Relaxed structures from a DFT study of these cases:
- an antiparallel bilayer of HfSe2 in AbC AcB stacking; under a vertical pressure of 8 GPa, sites lettered from the bottom, anions in capitals
- an antiparallel bilayer of HfSe2 midway between AbC AcB and AbC BaC stacking; under a vertical pressure of 8 GPa, sites lettered from the bottom, anions in capitals
- an antiparallel bilayer of HfSe2 in AbC CbA stacking; under a vertical pressure of 8 GPa, sites lettered from the bottom, anions in capitals
- an antiparallel bilayer of HfSe2 sliding from AbC AcB to AbC BaC stacking; under a vertical pressure of 8 GPa, sites lettered from the bottom, anions in capitals
- an antiparallel bilayer of HfSe2 with its upper layer shifted 1/6 of the cell's long diagonal from AbC CbA stacking; under a vertical pressure of 8 GPa, sites lettered from the bottom, anions in capitals
- an antiparallel bilayer of HfSe2 with its upper layer shifted 5/12 of the cell's long diagonal from AbC CbA stacking; under a vertical pressure of 8 GPa, sites lettered from the bottom, anions in capitals

They can include metastable forms, forms that only their symmetry keeps from distorting, and reference structures, such as a clean host or a free molecule. Many lattices were held, and may come from another functional.

A free-standing sheet (2 Hf and 4 Se atoms), relaxed in r2SCAN+rVV10 under a vertical pressure of 8 GPa:
6
Lattice="3.2462 -1.8742 0 3.2462 1.8742 0 0 0 24" pbc="T T F"
Se 0 0 7.435
Hf 2.164 0 8.942
Se 4.328 0 10.452
Se 4.328 0 13.548
Hf 2.164 0 15.058
Se 0 0 16.565

A free-standing sheet (2 Hf and 4 Se atoms), relaxed in r2SCAN+rVV10 with the layers' lateral shift held under a vertical pressure of 8 GPa:
6
Lattice="3.2462 -1.8742 0 3.2462 1.8742 0 0 0 24" pbc="T T F"
Se 0.007 0 7.538
Hf 2.174 0 9.045
Se 4.312 0 10.559
Se 5.431 0 13.44
Hf 3.231 0 14.955
Se 1.077 0 16.462

A free-standing sheet (2 Hf and 4 Se atoms), relaxed in r2SCAN+rVV10 under a vertical pressure of 8 GPa:
6
Lattice="3.2462 -1.8742 0 3.2462 1.8742 0 0 0 24" pbc="T T F"
Se 0 0 7.662
Hf 2.164 0 9.167
Se 4.328 0 10.687
Se 0 0 13.313
Hf 4.328 0 14.833
Se 2.164 0 16.338

A free-standing sheet (2 Hf and 4 Se atoms), relaxed in r2SCAN+rVV10 with the layers' lateral shift held under a vertical pressure of 8 GPa:
6
Lattice="3.2462 -1.8742 0 3.2462 1.8742 0 0 0 24" pbc="T T F"
Se 6.488 0 7.641
Hf 2.164 0 9.146
Se 4.332 0 10.665
Se 0.532 0 13.335
Hf 4.877 0 14.854
Se 2.706 0 16.359

A free-standing sheet (2 Hf and 4 Se atoms), relaxed in r2SCAN+rVV10 with the layers' lateral shift held under a vertical pressure of 8 GPa:
6
Lattice="3.2462 -1.8742 0 3.2462 1.8742 0 0 0 24" pbc="T T F"
Se 6.49 0 7.623
Hf 2.17 0 9.129
Se 4.325 0 10.647
Se 1.079 0 13.353
Hf 5.416 0 14.871
Se 3.244 0 16.377

A free-standing sheet (2 Hf and 4 Se atoms), relaxed in rev-vdW-DF2 under a vertical pressure of 8 GPa:
6
Lattice="3.2338 -1.867 0 3.2338 1.867 0 0 0 24" pbc="T T F"
Se 0 0 7.419
Hf 2.156 0 8.948
Se 4.312 0 10.479
Se 4.312 0 13.521
Hf 2.156 0 15.052
Se 0 0 16.581

A free-standing sheet (2 Hf and 4 Se atoms), relaxed in rev-vdW-DF2 with the layers' lateral shift held under a vertical pressure of 8 GPa:
6
Lattice="3.2338 -1.867 0 3.2338 1.867 0 0 0 24" pbc="T T F"
Se 0.006 0 7.521
Hf 2.166 0 9.05
Se 4.295 0 10.586
Se 5.412 0 13.414
Hf 3.216 0 14.951
Se 1.073 0 16.479

A free-standing sheet (2 Hf and 4 Se atoms), relaxed in rev-vdW-DF2 under a vertical pressure of 8 GPa:
6
Lattice="3.2338 -1.867 0 3.2338 1.867 0 0 0 24" pbc="T T F"
Se 0 0 7.646
Hf 2.156 0 9.173
Se 4.312 0 10.716
Se 0 0 13.284
Hf 4.312 0 14.828
Se 2.156 0 16.353

A free-standing sheet (2 Hf and 4 Se atoms), relaxed in rev-vdW-DF2 with the layers' lateral shift held under a vertical pressure of 8 GPa:
6
Lattice="3.2338 -1.867 0 3.2338 1.867 0 0 0 24" pbc="T T F"
Se 6.463 0 7.625
Hf 2.158 0 9.152
Se 4.314 0 10.694
Se 0.529 0 13.306
Hf 4.861 0 14.849
Se 2.694 0 16.375

A free-standing sheet (2 Hf and 4 Se atoms), relaxed in rev-vdW-DF2 with the layers' lateral shift held under a vertical pressure of 8 GPa:
6
Lattice="3.2338 -1.867 0 3.2338 1.867 0 0 0 24" pbc="T T F"
Se 6.464 0 7.608
Hf 2.164 0 9.134
Se 4.307 0 10.676
Se 1.073 0 13.324
Hf 5.398 0 14.866
Se 3.23 0 16.392

A free-standing sheet (2 Hf and 4 Se atoms), relaxed in optB86b-vdW under a vertical pressure of 8 GPa:
6
Lattice="3.229 -1.8642 0 3.229 1.8642 0 0 0 24" pbc="T T F"
Se 0 0 7.413
Hf 2.153 0 8.945
Se 4.305 0 10.478
Se 4.305 0 13.522
Hf 2.153 0 15.055
Se 0 0 16.587

A free-standing sheet (2 Hf and 4 Se atoms), relaxed in optB86b-vdW with the layers' lateral shift held under a vertical pressure of 8 GPa:
6
Lattice="3.229 -1.8642 0 3.229 1.8642 0 0 0 24" pbc="T T F"
Se 0.006 0 7.515
Hf 2.163 0 9.047
Se 4.289 0 10.585
Se 5.404 0 13.414
Hf 3.212 0 14.954
Se 1.071 0 16.485

A free-standing sheet (2 Hf and 4 Se atoms), relaxed in optB86b-vdW under a vertical pressure of 8 GPa:
6
Lattice="3.229 -1.8642 0 3.229 1.8642 0 0 0 24" pbc="T T F"
Se 0 0 7.64
Hf 2.153 0 9.17
Se 4.305 0 10.715
Se 0 0 13.285
Hf 4.305 0 14.831
Se 2.153 0 16.359

A free-standing sheet (2 Hf and 4 Se atoms), relaxed in optB86b-vdW with the layers' lateral shift held under a vertical pressure of 8 GPa:
6
Lattice="3.229 -1.8642 0 3.229 1.8642 0 0 0 24" pbc="T T F"
Se 6.453 0 7.619
Hf 2.155 0 9.149
Se 4.308 0 10.693
Se 0.528 0 13.307
Hf 4.854 0 14.852
Se 2.69 0 16.38

A free-standing sheet (2 Hf and 4 Se atoms), relaxed in optB86b-vdW with the layers' lateral shift held under a vertical pressure of 8 GPa:
6
Lattice="3.229 -1.8642 0 3.229 1.8642 0 0 0 24" pbc="T T F"
Se 6.455 0 7.602
Hf 2.161 0 9.132
Se 4.301 0 10.676
Se 1.072 0 13.324
Hf 5.39 0 14.868
Se 3.226 0 16.398

A free-standing sheet (2 Hf and 4 Se atoms), relaxed in LDA under a vertical pressure of 8 GPa:
6
Lattice="3.182 -1.8371 0 3.182 1.8371 0 0 0 24" pbc="T T F"
Se 0 0 7.477
Hf 2.121 0 8.996
Se 4.243 0 10.516
Se 4.243 0 13.484
Hf 2.121 0 15.004
Se 0 0 16.523

A free-standing sheet (2 Hf and 4 Se atoms), relaxed in LDA with the layers' lateral shift held under a vertical pressure of 8 GPa:
6
Lattice="3.182 -1.8371 0 3.182 1.8371 0 0 0 24" pbc="T T F"
Se 0.005 0 7.578
Hf 2.13 0 9.096
Se 4.229 0 10.621
Se 5.323 0 13.378
Hf 3.166 0 14.905
Se 1.058 0 16.422

A free-standing sheet (2 Hf and 4 Se atoms), relaxed in LDA under a vertical pressure of 8 GPa:
6
Lattice="3.182 -1.8371 0 3.182 1.8371 0 0 0 24" pbc="T T F"
Se 0 0 7.698
Hf 2.121 0 9.213
Se 4.243 0 10.749
Se 0 0 13.252
Hf 4.243 0 14.788
Se 2.121 0 16.3

A free-standing sheet (2 Hf and 4 Se atoms), relaxed in LDA with the layers' lateral shift held under a vertical pressure of 8 GPa:
6
Lattice="3.182 -1.8371 0 3.182 1.8371 0 0 0 24" pbc="T T F"
Se 6.359 0 7.678
Hf 2.125 0 9.194
Se 4.244 0 10.728
Se 0.52 0 13.272
Hf 4.784 0 14.807
Se 2.651 0 16.321

A free-standing sheet (2 Hf and 4 Se atoms), relaxed in LDA with the layers' lateral shift held under a vertical pressure of 8 GPa:
6
Lattice="3.182 -1.8371 0 3.182 1.8371 0 0 0 24" pbc="T T F"
Se 6.36 0 7.661
Hf 2.131 0 9.176
Se 4.237 0 10.71
Se 1.055 0 13.29
Hf 5.313 0 14.824
Se 3.178 0 16.339

A free-standing sheet (2 Hf and 4 Se atoms), relaxed in r2SCAN+rVV10 with the layers' lateral shift held under a vertical pressure of 8 GPa:
6
Lattice="3.2462 -1.8742 0 3.2462 1.8742 0 0 0 24" pbc="T T F"
Se 3.245 1.868 7.587
Hf 2.169 -0.01 9.093
Se 4.325 0.016 10.609
Se 1.079 0.452 13.391
Hf 5.415 0.478 14.907
Se 3.245 0.475 16.413
